Relaxed crystal structures

P4O6Se (P21/c), relaxed in r2SCAN+rVV10:
{"group": "P2_1/c", "cell": {"a": 10.147, "b": 6.356, "c": 11.51, "beta": 108.77}, "sites": [["P", "4e", 0.0552, 0.2333, 0.4527], ["P", "4e", 0.1575, 0.0415, 0.7747], ["P", "4e", 0.2923, 0.5169, 0.5356], ["P", "4e", 0.3271, 0.1179, 0.4246], ["O", "4e", 0.0337, 0.1395, 0.8223], ["O", "4e", 0.153, 0.0844, 0.0482], ["O", "4e", 0.1782, 0.0696, 0.4496], ["O", "4e", 0.2402, 0.6054, 0.3976], ["O", "4e", 0.2652, 0.2387, 0.7987], ["O", "4e", 0.3829, 0.1841, 0.0263], ["Se", "4e", 0.3913, 0.7265, 0.6704]]}

TiP2O7 (Fdd2), relaxed in r2SCAN+rVV10:
{"group": "Fdd2", "cell": {"a": 15.657, "b": 15.755, "c": 4.086}, "sites": [["Ti", "8a", 0, 0, 0.07], ["O", "8a", 0, 0, 0.4742], ["P", "16b", 0.2047, 0.0449, 0.1169], ["O", "16b", 0.121, 0.0296, 0.9551], ["O", "16b", 0.0307, 0.8771, 0.0328], ["O", "16b", 0.2192, 0.9678, 0.3638]]}

TiP2O6S (Fdd2), relaxed in r2SCAN+rVV10:
{"group": "Fdd2", "cell": {"a": 15.754, "b": 15.72, "c": 4.637}, "sites": [["Ti", "8a", 0, 0, 0.07], ["S", "8a", 0, 0, 0.5236], ["P", "16b", 0.2085, 0.0417, 0.1408], ["O", "16b", 0.1238, 0.0237, 0.0122], ["O", "16b", 0.0237, 0.8764, 1.0186], ["O", "16b", 0.2234, 0.973, 0.3904]]}

ZrP2O6S (I-42d), relaxed in r2SCAN+rVV10:
{"group": "I-42d", "cell": {"a": 11.571, "c": 4.784}, "sites": [["Zr", "4a", 0, 0, 0], ["P", "8d", 0.1714, 0.25, 0.125], ["O", "8d", 0.7022, 0.25, 0.125], ["O", "16e", 0.107, 0.1493, 0.0114], ["S", "4b", 0, 0, 0.5]]}

Ti2P4O13S (P1), relaxed in r2SCAN+rVV10:
{"group": "P1", "cell": {"a": 8.159, "b": 8.171, "c": 8.662, "alpha": 74.58, "beta": 74.53, "gamma": 86.04}, "sites": [["Ti", "1a", 0, 0, 0.017], ["Ti", "1a", 0.011, 0.02, 0.5637], ["Ti", "1a", 0.4955, 0.5006, 0.8909], ["Ti", "1a", 0.5126, 0.5195, 0.4393], ["S", "1a", 0.0139, 0.0133, 0.2536], ["S", "1a", 0.5007, 0.5025, 0.1331], ["O", "1a", 0.0009, 0.0111, 0.7602], ["O", "1a", 0.5041, 0.5161, 0.6346], ["P", "1a", 0.4086, 0.0824, 0.9433], ["P", "1a", 0.428, 0.1097, 0.4503], ["P", "1a", 0.5848, 0.9292, 0.1985], ["P", "1a", 0.6019, 0.9165, 0.6944], ["P", "1a", 0.0793, 0.5844, 0.0216], ["P", "1a", 0.102, 0.6098, 0.5337], ["P", "1a", 0.9078, 0.4122, 0.8546], ["P", "1a", 0.927, 0.4334, 0.3724], ["O", "1a", 0.252, 0.0356, 0.9072], ["O", "1a", 0.2509, 0.0853, 0.4441], ["O", "1a", 0.7476, 0.9556, 0.067], ["O", "1a", 0.7745, 0.9586, 0.5811], ["O", "1a", 0.2448, 0.5548, 0.9086], ["O", "1a", 0.2746, 0.5768, 0.4355], ["O", "1a", 0.7445, 0.4435, 0.8061], ["O", "1a", 0.7541, 0.4701, 0.3452], ["O", "1a", 0.0424, 0.7547, 0.0522], ["O", "1a", 0.0691, 0.7717, 0.5837], ["O", "1a", 0.944, 0.2412, 0.9497], ["O", "1a", 0.9566, 0.2701, 0.4877], ["O", "1a", 0.4282, 0.2585, 0.9514], ["O", "1a", 0.4702, 0.2688, 0.484], ["O", "1a", 0.5662, 0.7427, 0.8017], ["O", "1a", 0.5587, 0.7682, 0.3324], ["O", "1a", 0.4337, 0.9511, 0.109], ["O", "1a", 0.4641, 0.9531, 0.5909], ["O", "1a", 0.5578, 0.084, 0.2847], ["O", "1a", 0.5675, 0.0508, 0.8017], ["O", "1a", 0.0594, 0.448, 0.1968], ["O", "1a", 0.0621, 0.4547, 0.6934], ["O", "1a", 0.9272, 0.5459, 0.9529], ["O", "1a", 0.9693, 0.5887, 0.4352]]}

Zr2P4O13S (C2), relaxed in r2SCAN+rVV10:
{"group": "C2", "cell": {"a": 12.384, "b": 11.627, "c": 8.819, "beta": 110.97}, "sites": [["Zr", "4c", 0.2379, 0, 0.3332], ["Zr", "4c", 0.241, 0.5031, 0.2109], ["P", "2a", 0, 0.3281, 0], ["P", "2b", 0, 0.345, 0.5], ["P", "4c", 0.0138, 0.1714, 0.7462], ["P", "4c", 0.07, 0.7512, 0.1731], ["P", "4c", 0.0953, 0.7491, 0.6582], ["O", "2a", 0, 0.806, 0], ["O", "2b", 0, 0.8007, 0.5], ["O", "4c", 0.024, 0.6985, 0.7616], ["O", "4c", 0.0459, 0.2635, 0.3919], ["O", "4c", 0.0602, 0.2444, 0.9102], ["O", "4c", 0.0813, 0.0945, 0.251], ["O", "4c", 0.092, 0.3939, 0.1264], ["O", "4c", 0.1032, 0.4092, 0.6048], ["O", "4c", 0.1136, 0.1204, 0.7138], ["O", "4c", 0.1342, 0.8452, 0.2833], ["O", "4c", 0.1354, 0.6502, 0.148], ["O", "4c", 0.1564, 0.6531, 0.6115], ["O", "4c", 0.1632, 0.8489, 0.7464], ["O", "4c", 0.2487, 0.9993, 0.5614], ["S", "4c", 0.2364, 0.0025, 0.0551]]}

TiP2O7 (P4bm), relaxed in r2SCAN+rVV10:
{"group": "P4bm", "cell": {"a": 8.593, "c": 7.636}, "sites": [["Ti", "2a", 0, 0, 0.275], ["Ti", "2a", 0, 0, 0.7835], ["O", "2a", 0, 0, 0.4963], ["O", "2a", 0, 0, 0.0012], ["P", "4c", 0.1231, 0.6231, 0.2974], ["P", "4c", 0.1231, 0.6231, 0.7055], ["O", "4c", 0.1056, 0.6056, 0.5014], ["O", "2b", 0.5, 0, 0.2271], ["O", "2b", 0.5, 0, 0.7755], ["O", "8d", 0.2802, 0.5725, 0.2414], ["O", "8d", 0.2802, 0.5726, 0.7601]]}

TiP2O7 (Pba2), relaxed in r2SCAN+rVV10:
{"group": "Pba2", "cell": {"a": 11.87, "b": 12.042, "c": 7.405}, "sites": [["Ti", "4c", 0.252, 0.2476, 0], ["Ti", "4c", 0.259, 0.25, 0.4967], ["P", "4c", 0.0143, 0.3786, 0.5728], ["P", "4c", 0.0146, 0.3789, 0.9738], ["P", "4c", 0.1238, 0.0091, 0.5712], ["P", "4c", 0.1235, 0.0089, 0.9739], ["O", "2a", 0, 0, 0.0564], ["O", "2a", 0, 0, 0.4891], ["O", "2b", 0, 0.5, 0.0561], ["O", "2b", 0, 0.5, 0.4907], ["O", "4c", 0.0556, 0.4047, 0.7732], ["O", "4c", 0.1073, 0.3227, 0.4744], ["O", "4c", 0.1087, 0.3239, 0.0715], ["O", "4c", 0.0962, 0.6772, -0.0265], ["O", "4c", 0.0987, 0.0475, 0.7725], ["O", "4c", 0.0972, 0.6768, 0.577], ["O", "4c", 0.1771, 0.8978, 0.5712], ["O", "4c", 0.1764, 0.8979, -0.0222], ["O", "4c", 0.1839, 0.1004, 0.4768], ["O", "4c", 0.1835, 0.101, 0.0676], ["O", "4c", 0.222, 0.2384, 0.7777], ["O", "4c", 0.2092, 0.7584, 0.2761]]}

TiP2O7 (Pc), relaxed in r2SCAN+rVV10:
{"group": "Pc", "cell": {"a": 7.474, "b": 8.525, "c": 8.469, "beta": 90.05}, "sites": [["Ti", "2a", 0, 0.246, 0], ["Ti", "2a", 0.4937, 0.2501, 0.9926], ["P", "2a", 0.5202, 0.1349, 0.6274], ["P", "2a", 0.5197, 0.3846, 0.3812], ["P", "2a", 0.9232, 0.1345, 0.6265], ["P", "2a", 0.9225, 0.385, 0.3798], ["O", "2a", 0.0173, 0.4666, 0.9176], ["O", "2a", 0.0182, 0.1685, 0.7766], ["O", "2a", 0.2184, 0.2284, 0.0392], ["O", "2a", 0.426, 0.4664, 0.9206], ["O", "2a", 0.4272, 0.1703, 0.7785], ["O", "2a", 0.4469, 0.2523, 0.4968], ["O", "2a", 0.5079, 0.0271, 0.0664], ["O", "2a", 0.5078, 0.3267, 0.2171], ["O", "2a", 0.7156, 0.2672, 0.96], ["O", "2a", 0.7215, 0.4031, 0.435], ["O", "2a", 0.7218, 0.1878, 0.6456], ["O", "2a", 0.93, 0.0276, 0.0642], ["O", "2a", 0.9296, 0.3273, 0.2149], ["O", "2a", 0.9956, 0.252, 0.4952]]}

TiP2O7 (Pc), relaxed in r2SCAN+rVV10:
{"group": "Pc", "cell": {"a": 7.398, "b": 12.015, "c": 11.849, "beta": 90.36}, "sites": [["Ti", "2a", 0, 0.0002, 0], ["Ti", "2a", 0.0109, 0.4998, 0.5186], ["Ti", "2a", 0.495, 0.0031, 0.0024], ["Ti", "2a", 0.5085, 0.4982, 0.5068], ["P", "2a", 0.5227, 0.1339, 0.739], ["P", "2a", 0.5265, 0.2414, 0.1315], ["P", "2a", 0.5295, 0.2591, 0.3781], ["P", "2a", 0.5339, 0.3762, 0.7687], ["P", "2a", 0.9235, 0.1233, 0.7451], ["P", "2a", 0.9297, 0.2408, 0.1362], ["P", "2a", 0.9329, 0.2588, 0.3836], ["P", "2a", 0.9347, 0.3663, 0.7743], ["O", "2a", 0.0113, 0.2427, 0.7639], ["O", "2a", 0.0124, 0.2361, 0.2608], ["O", "2a", 0.0198, 0.1538, 0.0676], ["O", "2a", 0.0242, 0.0658, 0.6541], ["O", "2a", 0.0313, 0.3541, 0.4351], ["O", "2a", 0.032, 0.4206, 0.8694], ["O", "2a", 0.2194, 0.0077, 0.465], ["O", "2a", 0.2327, 0.4918, 0.0483], ["O", "2a", 0.4263, 0.0791, 0.6435], ["O", "2a", 0.4281, 0.1453, 0.0809], ["O", "2a", 0.4334, 0.4312, 0.8616], ["O", "2a", 0.4411, 0.347, 0.4472], ["O", "2a", 0.4463, 0.2576, 0.7466], ["O", "2a", 0.447, 0.2653, 0.2538], ["O", "2a", 0.5152, 0.0827, 0.8525], ["O", "2a", 0.5204, 0.143, 0.4194], ["O", "2a", 0.5264, 0.3466, 0.0671], ["O", "2a", 0.5434, 0.4377, 0.661], ["O", "2a", 0.7172, 0.0117, 0.0337], ["O", "2a", 0.7266, 0.154, 0.7004], ["O", "2a", 0.7272, 0.2024, 0.1586], ["O", "2a", 0.7311, 0.3446, 0.8126], ["O", "2a", 0.7315, 0.4889, 0.4778], ["O", "2a", 0.7322, 0.2971, 0.3562], ["O", "2a", 0.9107, 0.065, 0.8549], ["O", "2a", 0.93, 0.1526, 0.4472], ["O", "2a", 0.934, 0.3568, 0.0936], ["O", "2a", 0.9381, 0.4191, 0.6612]]}

TiP2O7 (P21/c), relaxed in r2SCAN+rVV10:
{"group": "P2_1/c", "cell": {"a": 4.981, "b": 12.449, "c": 9.349, "beta": 121}, "sites": [["Ti", "4e", 0.1303, 0.1515, 0.3431], ["P", "4e", 0.2795, 0.6893, 0.5646], ["P", "4e", 0.3905, 0.0208, 0.6949], ["O", "4e", 0.0107, 0.6805, 0.3864], ["O", "4e", 0.1582, 0.5285, 0.2344], ["O", "4e", 0.1895, 0.744, 0.1694], ["O", "4e", 0.2507, 0.1126, 0.5709], ["O", "4e", 0.3342, 0.5694, 0.6342], ["O", "4e", 0.4172, 0.227, 0.9201], ["O", "4e", 0.4587, 0.0626, 0.3591]]}
